Relaxed structures from a DFT study of the gas-phase protolysis TiCpCl3 + CH3OH → Ti(CH3O)CpCl2 + HCl

They can include metastable forms and fragments. Learned potentials proposed many of the starting structures.

A free molecule (6 C, 2 Cl, 8 H, 1 O and 1 Ti atoms, singlet), relaxed in ωB97X-D3(BJ):
18
pbc="F F F"
Ti -0.335 -0.365 -0.937
C 2.663 -0.579 -0.316
H 2.596 -0.195 0.717
H 3.32 0.085 -0.902
H 3.103 -1.589 -0.293
O 1.397 -0.633 -0.911
C -1.221 1.539 0.113
H -1.315 2.457 -0.464
C -0.078 1.125 0.836
H 0.858 1.678 0.92
C -0.345 -0.158 1.381
H 0.348 -0.77 1.96
C -1.657 -0.53 0.998
H -2.142 -1.478 1.222
C -2.192 0.51 0.201
H -3.16 0.499 -0.301
Cl -1.173 -2.389 -1.398
Cl -0.668 0.791 -2.825
